Relaxed crystal structures

La32SbN31 (Pm-3m), relaxed in r2SCAN:
{"group": "Pm-3m", "cell": {"a": 10.704}, "sites": [["La", "6e", 0.2762, 0, 0], ["La", "6f", 0.2527, 0.5, 0.5], ["La", "8g", 0.2494, 0.2494, 0.2494], ["La", "12h", 0.257, 0.5, 0], ["Sb", "1a", 0, 0, 0], ["N", "1b", 0.5, 0.5, 0.5], ["N", "3c", 0, 0.5, 0.5], ["N", "3d", 0.5, 0, 0], ["N", "12i", 0, 0.2574, 0.2574], ["N", "12j", 0.5, 0.2515, 0.2515]]}

La32N31Te (Pm-3m), relaxed in r2SCAN:
{"group": "Pm-3m", "cell": {"a": 10.695}, "sites": [["La", "6e", 0.2473, 0, 0], ["La", "6f", 0.2224, 0.5, 0.5], ["La", "8g", 0.2502, 0.2502, 0.2502], ["La", "12h", 0.243, 0.5, 0], ["N", "1a", 0, 0, 0], ["N", "3c", 0, 0.5, 0.5], ["N", "3d", 0.5, 0, 0], ["N", "12i", 0, 0.2491, 0.2491], ["N", "12j", 0.5, 0.2449, 0.2449], ["Te", "1b", 0.5, 0.5, 0.5]]}

La32GeN31 (Pm-3m), relaxed in r2SCAN:
{"group": "Pm-3m", "cell": {"a": 10.667}, "sites": [["La", "6e", 0.2701, 0, 0], ["La", "6f", 0.2521, 0.5, 0.5], ["La", "8g", 0.2493, 0.2493, 0.2493], ["La", "12h", 0.2556, 0.5, 0], ["Ge", "1a", 0, 0, 0], ["N", "1b", 0.5, 0.5, 0.5], ["N", "3c", 0, 0.5, 0.5], ["N", "3d", 0.5, 0, 0], ["N", "12i", 0, 0.2552, 0.2552], ["N", "12j", 0.5, 0.2509, 0.2509]]}

La32ON31 (Pm-3m), no spin, relaxed in r2SCAN:
{"group": "Pm-3m", "cell": {"a": 10.597}, "sites": [["La", "6e", 0.2497, 0, 0], ["La", "6f", 0.2471, 0.5, 0.5], ["La", "8g", 0.25, 0.25, 0.25], ["La", "12h", 0.2494, 0.5, 0], ["N", "1a", 0, 0, 0], ["N", "3c", 0, 0.5, 0.5], ["N", "3d", 0.5, 0, 0], ["N", "12i", 0, 0.2506, 0.2506], ["N", "12j", 0.5, 0.2521, 0.2521], ["O", "1b", 0.5, 0.5, 0.5]]}

La32PN31 (Pm-3m), relaxed in r2SCAN:
{"group": "Pm-3m", "cell": {"a": 10.661}, "sites": [["La", "6e", 0.266, 0, 0], ["La", "6f", 0.2516, 0.5, 0.5], ["La", "8g", 0.2495, 0.2495, 0.2495], ["La", "12h", 0.254, 0.5, 0], ["P", "1a", 0, 0, 0], ["N", "1b", 0.5, 0.5, 0.5], ["N", "3c", 0, 0.5, 0.5], ["N", "3d", 0.5, 0, 0], ["N", "12i", 0, 0.2542, 0.2542], ["N", "12j", 0.5, 0.2508, 0.2508]]}

La32PN31 (Pm-3m), relaxed in r2SCANh:
{"group": "Pm-3m", "cell": {"a": 10.654}, "sites": [["La", "6e", 0.266, 0, 0], ["La", "6f", 0.2517, 0.5, 0.5], ["La", "8g", 0.2496, 0.2496, 0.2496], ["La", "12h", 0.2541, 0.5, 0], ["P", "1a", 0, 0, 0], ["N", "1b", 0.5, 0.5, 0.5], ["N", "3c", 0, 0.5, 0.5], ["N", "3d", 0.5, 0, 0], ["N", "12i", 0, 0.2542, 0.2542], ["N", "12j", 0.5, 0.2509, 0.2509]]}

La32SiN31 (Pm-3m), relaxed in r2SCAN:
{"group": "Pm-3m", "cell": {"a": 10.666}, "sites": [["La", "6e", 0.2695, 0, 0], ["La", "6f", 0.2521, 0.5, 0.5], ["La", "8g", 0.2493, 0.2493, 0.2493], ["La", "12h", 0.2555, 0.5, 0], ["Si", "1a", 0, 0, 0], ["N", "1b", 0.5, 0.5, 0.5], ["N", "3c", 0, 0.5, 0.5], ["N", "3d", 0.5, 0, 0], ["N", "12i", 0, 0.2551, 0.2551], ["N", "12j", 0.5, 0.2509, 0.2509]]}

La32N31S (Pm-3m), relaxed in r2SCAN:
{"group": "Pm-3m", "cell": {"a": 10.646}, "sites": [["La", "6e", 0.2485, 0, 0], ["La", "6f", 0.2332, 0.5, 0.5], ["La", "8g", 0.2502, 0.2502, 0.2502], ["La", "12h", 0.246, 0.5, 0], ["N", "1a", 0, 0, 0], ["N", "3c", 0, 0.5, 0.5], ["N", "3d", 0.5, 0, 0], ["N", "12i", 0, 0.2499, 0.2499], ["N", "12j", 0.5, 0.2485, 0.2485], ["S", "1b", 0.5, 0.5, 0.5]]}

La32AsN31 (Pm-3m), relaxed in r2SCAN:
{"group": "Pm-3m", "cell": {"a": 10.673}, "sites": [["La", "6e", 0.2687, 0, 0], ["La", "6f", 0.2519, 0.5, 0.5], ["La", "8g", 0.2496, 0.2496, 0.2496], ["La", "12h", 0.2548, 0.5, 0], ["As", "1a", 0, 0, 0], ["N", "1b", 0.5, 0.5, 0.5], ["N", "3c", 0, 0.5, 0.5], ["N", "3d", 0.5, 0, 0], ["N", "12i", 0, 0.2551, 0.2551], ["N", "12j", 0.5, 0.251, 0.251]]}

La32N31Se (Pm-3m), relaxed in r2SCAN:
{"group": "Pm-3m", "cell": {"a": 10.663}, "sites": [["La", "6e", 0.2481, 0, 0], ["La", "6f", 0.2294, 0.5, 0.5], ["La", "8g", 0.2502, 0.2502, 0.2502], ["La", "12h", 0.245, 0.5, 0], ["N", "1a", 0, 0, 0], ["N", "3c", 0, 0.5, 0.5], ["N", "3d", 0.5, 0, 0], ["N", "12i", 0, 0.2496, 0.2496], ["N", "12j", 0.5, 0.2473, 0.2473], ["Se", "1b", 0.5, 0.5, 0.5]]}

La32PN31 (P4mm), relaxed in r2SCANh:
{"group": "P4mm", "cell": {"a": 10.486, "c": 11.075}, "sites": [["La", "4e", 0.2676, 0, -0.0062], ["La", "1a", 0, 0, 0.2729], ["La", "1a", 0, 0, 0.7448], ["La", "4f", 0.2516, 0.5, 0.4969], ["La", "1b", 0.5, 0.5, 0.2495], ["La", "1b", 0.5, 0.5, 0.747], ["La", "4d", 0.2479, 0.2479, 0.2472], ["La", "4d", 0.2513, 0.2513, 0.7491], ["La", "4f", 0.2541, 0.5, 0], ["La", "4e", 0.2527, 0, 0.5023], ["La", "2c", 0.5, 0, 0.2541], ["La", "2c", 0.5, 0, 0.7428], ["P", "1a", 0, 0, 0.0191], ["N", "1b", 0.5, 0.5, 0.5236], ["N", "1b", 0.5, 0.5, 0.0251], ["N", "2c", 0.5, 0, 0.5236], ["N", "2c", 0.5, 0, 0.0315], ["N", "1a", 0, 0, 0.5174], ["N", "4d", 0.2541, 0.2541, 0.0242], ["N", "4e", 0.2522, 0, 0.2827], ["N", "4e", 0.2531, 0, 0.7712], ["N", "4d", 0.2516, 0.2516, 0.5273], ["N", "4f", 0.2509, 0.5, 0.2749], ["N", "4f", 0.2505, 0.5, 0.7759]]}
